Relaxed structures: Fm-3m Al(111) on C2/m NbSb2(20-1)

24 cells of Al(111) on 6 of NbSb2(20-1), with [01-1] along [010]; the film is strained by +0.0% and −2.5% in the plane and +1.2% along its normal. The learned potential PET-MAD placed the film on the substrate, for up to three pairs of terminations. DFT then relaxed up to 6 Å on each side of the interface, with the rest of the substrate held and the rest of the film rigid, and the same atoms of each slab alone.

The interface (Al144Nb36Sb72), relaxed in r2SCAN+rVV10:
252
Lattice="-10.9735 0 0 0 -14.6091 0 0 0 40.32" pbc="T T F"
Sb -7.321 -8.088 6.6
Sb -3.663 -8.088 6.6
Sb -0.005 -8.088 6.6
Sb -9.15 -0.784 6.6
Sb -5.492 -0.784 6.6
Sb -1.834 -0.784 6.6
Sb -7.32 -12.195 6.85
Sb -3.662 -12.195 6.85
Sb -0.005 -12.195 6.85
Sb -9.149 -4.891 6.85
Sb -5.491 -4.891 6.85
Sb -1.833 -4.891 6.85
Nb -9.152 -10.085 7.67
Nb -5.494 -10.085 7.67
Nb -1.836 -10.085 7.67
Nb -7.323 -2.781 7.67
Nb -3.665 -2.781 7.67
Nb -0.007 -2.781 7.67
Nb -7.32 -14.484 8.767
Nb -3.662 -14.484 8.767
Nb -0.005 -14.484 8.767
Nb -9.149 -7.18 8.767
Nb -5.491 -7.18 8.767
Nb -1.833 -7.18 8.767
Sb -9.151 -12.398 9.314
Sb -5.493 -12.398 9.314
Sb -1.835 -12.398 9.314
Sb -7.322 -5.094 9.314
Sb -3.664 -5.094 9.314
Sb -0.006 -5.094 9.314
Sb -7.32 -9.25 9.7
Sb -3.662 -9.25 9.7
Sb -0.004 -9.25 9.7
Sb -9.149 -1.945 9.7
Sb -5.491 -1.945 9.7
Sb -1.833 -1.945 9.7
Sb -9.145 -7.352 11.675
Sb -5.487 -7.352 11.675
Sb -1.829 -7.352 11.675
Sb -7.316 -0.048 11.675
Sb -3.658 -0.048 11.675
Sb 0 -0.048 11.675
Sb -9.145 -11.511 11.996
Sb -5.487 -11.511 11.996
Sb -1.829 -11.511 11.996
Sb -7.316 -4.207 11.996
Sb -3.658 -4.207 11.996
Sb 0 -4.207 11.996
Nb -7.316 -9.428 12.63
Nb -3.658 -9.428 12.63
Nb 0 -9.428 12.63
Nb -9.145 -2.124 12.63
Nb -5.487 -2.124 12.63
Nb -1.829 -2.124 12.63
Nb -9.145 -13.8 13.784
Nb -5.487 -13.8 13.784
Nb -1.829 -13.8 13.784
Nb -7.316 -6.495 13.784
Nb -3.658 -6.495 13.784
Nb 0 -6.495 13.784
Sb -7.316 -11.717 14.418
Sb -3.658 -11.717 14.418
Sb 0 -11.717 14.418
Sb -9.145 -4.412 14.418
Sb -5.487 -4.412 14.418
Sb -1.829 -4.412 14.418
Sb -9.145 -8.571 14.739
Sb -5.487 -8.571 14.739
Sb -1.829 -8.571 14.739
Sb -7.316 -1.267 14.739
Sb -3.658 -1.267 14.739
Sb 0 -1.267 14.739
Sb -9.153 -13.983 16.717
Sb -5.469 -13.984 16.734
Sb -7.307 -6.678 16.716
Sb -0.015 -6.68 16.737
Sb -1.835 -13.988 16.757
Sb -3.648 -6.683 16.756
Sb -3.652 -10.862 17.128
Sb -0.007 -10.854 17.11
Sb -7.311 -10.849 17.092
Sb -1.832 -3.558 17.13
Sb -9.147 -3.544 17.092
Sb -5.478 -3.549 17.107
Nb -9.144 -8.764 17.669
Nb -5.483 -8.761 17.688
Nb -1.83 -8.756 17.713
Nb -7.314 -1.46 17.668
Nb -3.654 -1.452 17.711
Nb -0.001 -1.456 17.691
Nb -7.315 -13.139 18.785
Nb -9.143 -5.834 18.789
Nb -5.481 -5.821 18.843
Nb -3.651 -13.105 18.924
Nb -0.003 -13.123 18.852
Nb -1.832 -5.799 18.93
Sb -9.123 -11.095 19.594
Sb -5.528 -11.066 19.616
Sb -10.928 -3.756 19.62
Sb -7.331 -3.792 19.593
Sb -3.686 -3.717 19.65
Sb -1.803 -11.02 19.653
Sb -10.948 -7.853 19.71
Sb -3.672 -7.881 19.747
Sb -7.323 -7.832 19.682
Sb -9.133 -0.528 19.683
Sb -5.509 -0.545 19.706
Sb -1.815 -0.579 19.75
Al -10.312 -13.272 21.942
Al -7.504 -13.274 21.902
Al -8.911 -5.969 21.904
Al -6.101 -5.968 21.937
Al -4.73 -13.273 21.994
Al -0.706 -5.969 22.001
Al -2.05 -13.268 22.076
Al -3.384 -5.965 22.071
Al -3.402 -10.85 22.182
Al -2.035 -3.547 22.172
Al -8.898 -10.839 22.308
Al -6.142 -10.837 22.297
Al -0.67 -10.835 22.262
Al -10.277 -8.443 22.303
Al -7.516 -8.44 22.305
Al -4.759 -8.436 22.312
Al -10.27 -3.532 22.296
Al -7.515 -3.535 22.308
Al -4.768 -3.53 22.267
Al -8.897 -1.135 22.305
Al -6.135 -1.138 22.303
Al -0.678 -1.129 22.315
Al -2.039 -8.407 22.363
Al -3.398 -1.105 22.358
Al -8.891 -14.083 24.499
Al -6.151 -14.078 24.504
Al -3.408 -14.06 24.54
Al -0.658 -14.071 24.521
Al -4.768 -11.672 24.545
Al -2.039 -11.654 24.545
Al -10.261 -6.773 24.505
Al -7.521 -6.778 24.499
Al -4.78 -6.768 24.519
Al -2.031 -6.754 24.541
Al -3.398 -4.35 24.544
Al -0.67 -4.366 24.544
Al -10.271 -11.688 24.56
Al -7.519 -11.695 24.566
Al -8.893 -9.236 24.611
Al -6.147 -9.229 24.608
Al -3.406 -9.217 24.595
Al -0.662 -9.217 24.608
Al -8.893 -4.39 24.566
Al -6.141 -4.384 24.561
Al -10.264 -1.923 24.608
Al -7.519 -1.932 24.611
Al -4.776 -1.913 24.608
Al -2.032 -1.913 24.593
Al -8.892 -12.477 26.901
Al -6.149 -12.477 26.901
Al -3.405 -12.477 26.901
Al -0.662 -12.477 26.901
Al -10.264 -10.042 26.901
Al -7.52 -10.042 26.901
Al -4.777 -10.042 26.901
Al -2.033 -10.042 26.901
Al -8.892 -7.607 26.901
Al -6.149 -7.607 26.901
Al -3.405 -7.607 26.901
Al -0.662 -7.607 26.901
Al -10.264 -5.172 26.901
Al -7.52 -5.172 26.901
Al -4.777 -5.172 26.901
Al -2.033 -5.172 26.901
Al -8.892 -2.737 26.901
Al -6.149 -2.737 26.901
Al -3.405 -2.737 26.901
Al -0.662 -2.737 26.901
Al -10.264 -0.302 26.901
Al -7.52 -0.302 26.901
Al -4.777 -0.302 26.901
Al -2.033 -0.302 26.901
Al -10.264 -13.288 29.225
Al -7.52 -13.288 29.225
Al -4.777 -13.288 29.225
Al -2.033 -13.288 29.225
Al -8.892 -10.853 29.225
Al -6.149 -10.853 29.225
Al -3.405 -10.853 29.225
Al -0.662 -10.853 29.225
Al -10.264 -8.418 29.225
Al -7.52 -8.418 29.225
Al -4.777 -8.418 29.225
Al -2.033 -8.418 29.225
Al -8.892 -5.984 29.225
Al -6.149 -5.984 29.225
Al -3.405 -5.984 29.225
Al -0.662 -5.984 29.225
Al -10.264 -3.549 29.225
Al -7.52 -3.549 29.225
Al -4.777 -3.549 29.225
Al -2.033 -3.549 29.225
Al -8.892 -1.114 29.225
Al -6.149 -1.114 29.225
Al -3.405 -1.114 29.225
Al -0.662 -1.114 29.225
Al -8.89 -14.122 31.541
Al -6.146 -14.122 31.541
Al -3.403 -14.122 31.541
Al -0.66 -14.122 31.541
Al -10.262 -11.687 31.541
Al -7.518 -11.687 31.541
Al -4.775 -11.687 31.541
Al -2.031 -11.687 31.541
Al -8.89 -9.252 31.541
Al -6.146 -9.252 31.541
Al -3.403 -9.252 31.541
Al -0.66 -9.252 31.541
Al -10.262 -6.817 31.541
Al -7.518 -6.817 31.541
Al -4.775 -6.817 31.541
Al -2.031 -6.817 31.541
Al -8.89 -4.382 31.541
Al -6.146 -4.382 31.541
Al -3.403 -4.382 31.541
Al -0.66 -4.382 31.541
Al -10.262 -1.948 31.541
Al -7.518 -1.948 31.541
Al -4.775 -1.948 31.541
Al -2.031 -1.948 31.541
Al -8.893 -12.517 33.878
Al -6.15 -12.517 33.878
Al -3.407 -12.517 33.878
Al -0.663 -12.517 33.878
Al -10.265 -10.082 33.878
Al -7.522 -10.082 33.878
Al -4.779 -10.082 33.878
Al -2.035 -10.082 33.878
Al -8.893 -7.647 33.878
Al -6.15 -7.647 33.878
Al -3.407 -7.647 33.878
Al -0.663 -7.647 33.878
Al -10.265 -5.213 33.878
Al -7.522 -5.213 33.878
Al -4.779 -5.213 33.878
Al -2.035 -5.213 33.878
Al -8.893 -2.778 33.878
Al -6.15 -2.778 33.878
Al -3.407 -2.778 33.878
Al -0.663 -2.778 33.878
Al -10.265 -0.343 33.878
Al -7.522 -0.343 33.878
Al -4.779 -0.343 33.878
Al -2.035 -0.343 33.878

The strained slab of Fm-3m Al(111) alone (Al144), relaxed in r2SCAN+rVV10:
144
Lattice="-10.9735 0 0 0 -14.6091 0 0 0 25.6" pbc="T T F"
Al -10.261 -13.278 6.945
Al -7.518 -13.278 6.945
Al -4.774 -13.278 6.945
Al -2.031 -13.278 6.945
Al -8.889 -10.844 6.945
Al -6.146 -10.844 6.945
Al -3.403 -10.844 6.945
Al -0.659 -10.844 6.945
Al -10.261 -8.409 6.945
Al -7.518 -8.409 6.945
Al -4.774 -8.409 6.945
Al -2.031 -8.409 6.945
Al -8.889 -5.974 6.945
Al -6.146 -5.974 6.945
Al -3.403 -5.974 6.945
Al -0.659 -5.974 6.945
Al -10.261 -3.539 6.945
Al -7.518 -3.539 6.945
Al -4.774 -3.539 6.945
Al -2.031 -3.539 6.945
Al -8.889 -1.104 6.945
Al -6.146 -1.104 6.945
Al -3.403 -1.104 6.945
Al -0.659 -1.104 6.945
Al -8.89 -14.099 9.31
Al -6.147 -14.099 9.31
Al -3.403 -14.099 9.31
Al -0.66 -14.099 9.31
Al -10.262 -11.664 9.31
Al -7.518 -11.664 9.31
Al -4.775 -11.664 9.31
Al -2.032 -11.664 9.31
Al -8.89 -9.229 9.31
Al -6.147 -9.229 9.31
Al -3.403 -9.229 9.31
Al -0.66 -9.229 9.31
Al -10.262 -6.795 9.31
Al -7.518 -6.795 9.31
Al -4.775 -6.795 9.31
Al -2.032 -6.795 9.31
Al -8.89 -4.36 9.31
Al -6.147 -4.36 9.31
Al -3.403 -4.36 9.31
Al -0.66 -4.36 9.31
Al -10.262 -1.925 9.31
Al -7.518 -1.925 9.31
Al -4.775 -1.925 9.31
Al -2.032 -1.925 9.31
Al -8.891 -12.487 11.638
Al -6.148 -12.487 11.638
Al -3.405 -12.487 11.638
Al -0.661 -12.487 11.638
Al -10.263 -10.052 11.638
Al -7.52 -10.052 11.638
Al -4.776 -10.052 11.638
Al -2.033 -10.052 11.638
Al -8.891 -7.617 11.638
Al -6.148 -7.617 11.638
Al -3.405 -7.617 11.638
Al -0.661 -7.617 11.638
Al -10.263 -5.182 11.638
Al -7.52 -5.182 11.638
Al -4.776 -5.182 11.638
Al -2.033 -5.182 11.638
Al -8.891 -2.747 11.638
Al -6.148 -2.747 11.638
Al -3.405 -2.747 11.638
Al -0.661 -2.747 11.638
Al -10.263 -0.312 11.638
Al -7.52 -0.312 11.638
Al -4.776 -0.312 11.638
Al -2.033 -0.312 11.638
Al -10.263 -13.298 13.963
Al -7.52 -13.298 13.963
Al -4.776 -13.298 13.963
Al -2.033 -13.298 13.963
Al -8.891 -10.864 13.963
Al -6.148 -10.864 13.963
Al -3.405 -10.864 13.963
Al -0.661 -10.864 13.963
Al -10.263 -8.429 13.963
Al -7.52 -8.429 13.963
Al -4.776 -8.429 13.963
Al -2.033 -8.429 13.963
Al -8.891 -5.994 13.963
Al -6.148 -5.994 13.963
Al -3.405 -5.994 13.963
Al -0.661 -5.994 13.963
Al -10.263 -3.559 13.963
Al -7.52 -3.559 13.963
Al -4.776 -3.559 13.963
Al -2.033 -3.559 13.963
Al -8.891 -1.124 13.963
Al -6.148 -1.124 13.963
Al -3.405 -1.124 13.963
Al -0.661 -1.124 13.963
Al -8.889 -14.132 16.279
Al -6.146 -14.132 16.279
Al -3.403 -14.132 16.279
Al -0.659 -14.132 16.279
Al -10.261 -11.697 16.279
Al -7.518 -11.697 16.279
Al -4.774 -11.697 16.279
Al -2.031 -11.697 16.279
Al -8.889 -9.262 16.279
Al -6.146 -9.262 16.279
Al -3.403 -9.262 16.279
Al -0.659 -9.262 16.279
Al -10.261 -6.827 16.279
Al -7.518 -6.827 16.279
Al -4.774 -6.827 16.279
Al -2.031 -6.827 16.279
Al -8.889 -4.393 16.279
Al -6.146 -4.393 16.279
Al -3.403 -4.393 16.279
Al -0.659 -4.393 16.279
Al -10.261 -1.958 16.279
Al -7.518 -1.958 16.279
Al -4.774 -1.958 16.279
Al -2.031 -1.958 16.279
Al -8.893 -12.527 18.616
Al -6.15 -12.527 18.616
Al -3.406 -12.527 18.616
Al -0.663 -12.527 18.616
Al -10.265 -10.092 18.616
Al -7.521 -10.092 18.616
Al -4.778 -10.092 18.616
Al -2.035 -10.092 18.616
Al -8.893 -7.658 18.616
Al -6.15 -7.658 18.616
Al -3.406 -7.658 18.616
Al -0.663 -7.658 18.616
Al -10.265 -5.223 18.616
Al -7.521 -5.223 18.616
Al -4.778 -5.223 18.616
Al -2.035 -5.223 18.616
Al -8.893 -2.788 18.616
Al -6.15 -2.788 18.616
Al -3.406 -2.788 18.616
Al -0.663 -2.788 18.616
Al -10.265 -0.353 18.616
Al -7.521 -0.353 18.616
Al -4.778 -0.353 18.616
Al -2.035 -0.353 18.616
